Relaxed surfaces of SnAsGe8 (R-3m)

Miller indices refer to the conventional cell with roughly a = 4.0 Å, c = 100.1 Å. A slab's termination, or an adsorbate's site, needn't be the most stable one. Unless it was free, the lattice is the bulk crystal's, which may come from another functional.

A (0001) slab (2 As, 16 Ge and 2 Sn atoms), relaxed in r2SCAN+rVV10:
20
Lattice="4.0354 0 0 -2.0177 3.4947 0 0 0 45.3821" pbc="T T F"
Sn 0 0 7.136
As 2.018 1.165 8.48
Ge 2.018 1.165 10.906
Ge 0 2.33 11.697
Ge 0 2.33 14.149
Ge 0 0 14.956
Ge 0 0 17.407
Ge 2.018 1.165 18.211
Ge 2.018 1.165 20.662
Ge 0 2.33 21.465
Ge 0 2.33 23.917
Ge 0 0 24.72
Ge 0 0 27.171
Ge 2.018 1.165 27.975
Ge 2.018 1.165 30.426
Ge 0 2.33 31.233
Ge 0 2.33 33.685
Ge 0 0 34.476
As 0 0 36.902
Sn 2.018 1.165 38.246

A (0 1 -1 11) slab (8 As, 64 Ge and 8 Sn atoms), relaxed in r2SCAN+rVV10 with the first 40 atoms held:
80
Lattice="4.0354 0 0 2.0177 35.7546 0 0 0 25.5647" pbc="T T F"
As 2.018 1.047 10.403
Ge 4.035 4.48 10.473
Ge 2.018 7.941 10.553
Ge 4.035 11.398 10.633
Ge 2.018 14.854 10.712
Ge 4.035 18.31 10.79
Ge 2.018 21.766 10.87
Ge 4.035 25.225 10.95
Ge 2.018 28.672 11.025
Sn 2.018 35.148 11.015
Ge 2.018 3.325 11.277
Sn 4.035 32.604 11.287
Ge 4.035 6.772 11.353
Ge 2.018 10.231 11.433
Ge 4.035 13.688 11.512
Ge 2.018 17.143 11.59
Ge 4.035 20.599 11.669
Ge 2.018 24.056 11.749
Ge 4.035 27.517 11.83
As 2.018 30.95 11.9
Ge 2.018 3.227 13.735
As 2.018 35.549 13.665
Ge 4.035 6.688 13.816
Ge 2.018 10.146 13.895
Ge 4.035 13.602 13.974
Ge 2.018 17.057 14.053
Ge 4.035 20.514 14.132
Ge 2.018 23.972 14.212
Ge 4.035 27.42 14.288
Sn 4.035 33.895 14.278
Ge 4.035 2.073 14.54
Sn 2.018 31.352 14.549
Ge 2.018 5.52 14.615
Ge 4.035 8.979 14.695
Ge 2.018 12.435 14.774
Ge 4.035 15.891 14.853
Ge 2.018 19.347 14.932
Ge 4.035 22.804 15.011
Ge 2.018 26.265 15.092
As 4.035 29.698 15.162
As 4.035 2.372 6.737
Ge 4.035 9.149 6.907
Ge 4.035 16.095 7.072
Ge 4.035 23.045 7.233
Ge 4.035 30.013 7.411
Sn 2.018 0.896 7.706
Ge 2.018 5.812 7.686
Ge 4.035 4.465 7.975
Ge 2.018 12.744 7.95
Ge 2.018 8.217 8.073
Ge 4.035 11.355 8.124
Ge 2.018 19.691 8.118
Ge 2.018 15.16 8.225
Sn 2.018 34.007 8.223
Ge 4.035 18.303 8.282
Ge 2.018 26.621 8.274
Ge 2.018 22.108 8.384
Ge 4.035 25.249 8.442
Ge 2.018 29.044 8.563
As 4.035 32.253 8.604
Ge 4.035 1.701 17.002
As 4.035 34.246 16.961
Ge 2.018 5.496 17.123
Ge 4.035 8.637 17.18
Ge 4.035 4.124 17.291
Ge 2.018 12.442 17.282
Ge 4.035 15.585 17.339
Sn 2.018 32.492 17.342
Ge 4.035 11.054 17.446
Ge 2.018 19.389 17.441
Ge 4.035 22.527 17.492
Ge 4.035 18.001 17.614
Ge 2.018 26.28 17.59
Ge 4.035 24.933 17.879
Sn 4.035 29.848 17.859
Ge 2.018 0.732 18.154
Ge 2.018 7.699 18.331
Ge 2.018 14.65 18.493
Ge 2.018 21.595 18.658
As 2.018 28.373 18.828

A (01-15) slab (6 As, 48 Ge and 6 Sn atoms), relaxed in r2SCAN+rVV10 with the first 22 atoms held:
60
Lattice="4.0354 0 0 2.0177 33.8839 0 0 0 24.1866" pbc="T T F"
Ge 4.035 13.632 10.161
Ge 4.035 16.047 10.583
Ge 2.018 10.225 10.749
Sn 4.035 30.559 10.75
Ge 2.018 12.641 11.171
Ge 4.035 6.817 11.337
Ge 2.018 26.651 11.25
As 2.018 29.054 11.67
Ge 4.035 9.234 11.759
Ge 4.035 23.253 11.84
Ge 2.018 3.406 11.924
Ge 2.018 5.825 12.346
Ge 4.035 25.672 12.262
Ge 2.018 19.844 12.428
As 4.035 0.024 12.517
Ge 2.018 22.261 12.849
Ge 4.035 2.427 12.936
Ge 4.035 16.437 13.016
Ge 4.035 18.853 13.437
Sn 4.035 32.403 13.437
Ge 2.018 13.031 13.604
Ge 2.018 15.446 14.025
Ge 2.018 15.565 7.197
Ge 2.018 7.836 7.53
Ge 4.035 27.22 7.518
Sn 2.018 31.302 7.493
Ge 4.035 14.126 7.65
Ge 4.035 11.715 7.899
As 4.035 29.655 8.229
Ge 2.018 10.291 8.278
As 2.018 0.9 8.647
Ge 4.035 20.228 8.743
Ge 4.035 7.002 8.769
Ge 2.018 26.422 8.782
Ge 4.035 4.534 8.871
Ge 2.018 23.97 8.959
Ge 2.018 16.865 9.44
Ge 4.035 22.64 9.39
Ge 2.018 3.225 9.463
Sn 2.018 33.453 9.816
Ge 2.018 19.353 9.885
Ge 4.035 9.725 14.301
Sn 2.018 29.509 14.37
Ge 4.035 12.213 14.746
Ge 4.035 25.853 14.723
Ge 2.018 6.438 14.797
Ge 4.035 5.108 15.228
Ge 2.018 24.544 15.315
Ge 4.035 2.656 15.405
Ge 2.018 8.85 15.444
Ge 2.018 22.077 15.417
As 4.035 28.178 15.539
Ge 4.035 18.787 15.909
As 4.035 33.307 15.957
Ge 2.018 17.363 16.288
Ge 2.018 14.952 16.537
Ge 2.018 1.858 16.669
Ge 4.035 21.242 16.657
Sn 2.018 31.66 16.694
Ge 4.035 13.514 16.99

A (01-18) slab (8 As, 64 Ge and 8 Sn atoms), relaxed in r2SCAN+rVV10 with the first 32 atoms held:
80
Lattice="4.0354 0 0 0 34.6561 0 0 0 27.2344" pbc="T T F"
As 0 28.524 11.272
Ge 2.018 15.836 11.358
Ge 2.018 25.1 11.525
Ge 0 12.388 11.605
Ge 0 21.647 11.771
Ge 2.018 8.94 11.851
Ge 2.018 18.198 12.017
Ge 0 5.491 12.098
Ge 2.018 2.038 12.343
Ge 0 14.75 12.264
Ge 2.018 11.302 12.511
As 0 33.27 12.597
Ge 0 7.854 12.757
Ge 2.018 4.403 13.003
Ge 0 0.964 13.253
Sn 2.018 31.681 13.362
Sn 0 29.174 13.872
Ge 2.018 25.235 13.982
Ge 0 21.796 14.231
Ge 2.018 18.345 14.477
As 2.018 27.585 14.638
Ge 0 14.896 14.724
Ge 0 24.161 14.891
Ge 2.018 11.448 14.971
Ge 2.018 20.707 15.137
Ge 0 8 15.217
Ge 0 17.258 15.383
Ge 2.018 4.551 15.464
Ge 2.018 13.81 15.63
Ge 0 1.098 15.709
Ge 0 10.362 15.877
As 2.018 32.33 15.963
Ge 2.018 27.224 6.903
Ge 2.018 20.252 7.331
Sn 0 31.24 7.368
As 2.018 29.53 7.887
Ge 0 23.886 8.021
Ge 0 9.814 8.109
Ge 0 26.305 8.076
Ge 2.018 13.279 8.364
Ge 2.018 22.537 8.372
Ge 0 17.001 8.472
Ge 0 19.424 8.566
Ge 0 2.879 8.657
Ge 2.018 15.679 8.87
As 2.018 34.393 8.888
Ge 0 12.103 9.105
Ge 2.018 6.566 9.314
Ge 2.018 8.992 9.343
Ge 0 5.184 9.613
Ge 2.018 1.99 9.87
Sn 0 33.008 9.883
Sn 2.018 30.138 10.483
Ge 0 26.152 10.573
Ge 2.018 22.745 10.871
Ge 0 19.264 11.079
Ge 2.018 6.934 16.155
Ge 0 3.454 16.363
Ge 2.018 0.046 16.661
Sn 0 30.716 16.751
Ge 0 24.209 17.365
Sn 2.018 27.847 17.351
Ge 2.018 21.014 17.621
Ge 0 17.207 17.891
Ge 0 19.632 17.921
Ge 2.018 14.096 18.129
As 0 26.461 18.347
Ge 0 10.519 18.365
Ge 2.018 23.319 18.577
Ge 2.018 6.775 18.669
Ge 2.018 9.197 18.763
Ge 0 3.662 18.863
Ge 0 12.92 18.871
Ge 2.018 16.384 19.126
Ge 2.018 2.313 19.214
Ge 2.018 34.55 19.159
As 0 31.324 19.347
Ge 0 5.946 19.903
Sn 2.018 29.615 19.867
Ge 0 33.631 20.332

A (10-11) slab (6 As, 48 Ge and 6 Sn atoms), relaxed in r2SCAN+rVV10 with the first 22 atoms held:
60
Lattice="4.0354 0 0 -2.0177 33.3999 0 0 0 24.6723" pbc="T T F"
Ge 0 17.986 10.547
Ge 0 15.536 10.633
Ge 0 8.225 10.888
Ge 0 5.771 10.973
Sn 2.018 32.343 11.212
Ge 2.018 24.534 11.484
Ge 2.018 22.082 11.57
Ge 2.018 14.775 11.825
Ge 2.018 12.324 11.91
Ge 2.018 5.022 12.165
As 2.018 2.584 12.25
As 0 31.06 12.422
Ge 0 28.621 12.507
Ge 0 18.869 12.848
Ge 0 21.32 12.762
Ge 0 11.562 13.103
Ge 0 9.11 13.188
Sn 0 1.301 13.461
Ge 2.018 27.873 13.699
Ge 2.018 25.419 13.785
Ge 2.018 18.108 14.04
Ge 2.018 15.657 14.125
Ge 2.018 8.331 7.207
Ge 2.018 16.589 7.266
Ge 0 24.556 7.912
Sn 0 32.312 7.925
Ge 2.018 6.057 7.988
Ge 0 15.311 8.125
As 0 2.415 8.336
Ge 0 4.83 8.66
Ge 0 22.264 8.668
Ge 0 12.961 8.838
Ge 2.018 28.342 8.794
As 2.018 30.857 8.958
Ge 2.018 18.394 9.208
Ge 2.018 20.955 9.227
Ge 2.018 11.64 9.527
Ge 2.018 9.012 9.614
Sn 2.018 1.427 9.772
Ge 0 27.81 10.169
Ge 0 25.319 10.3
Ge 2.018 8.325 14.372
Ge 2.018 5.833 14.504
Sn 0 32.216 14.9
Ge 0 22.003 15.145
Ge 0 24.631 15.058
Ge 0 12.688 15.445
Ge 0 15.249 15.464
As 0 2.787 15.714
Ge 2.018 20.682 15.834
Ge 0 5.302 15.878
Ge 2.018 11.38 16.005
Ge 2.018 28.813 16.013
As 2.018 31.229 16.336
Ge 2.018 18.332 16.547
Sn 2.018 1.332 16.747
Ge 0 27.586 16.685
Ge 2.018 9.088 16.76
Ge 0 17.054 17.406
Ge 0 25.312 17.466
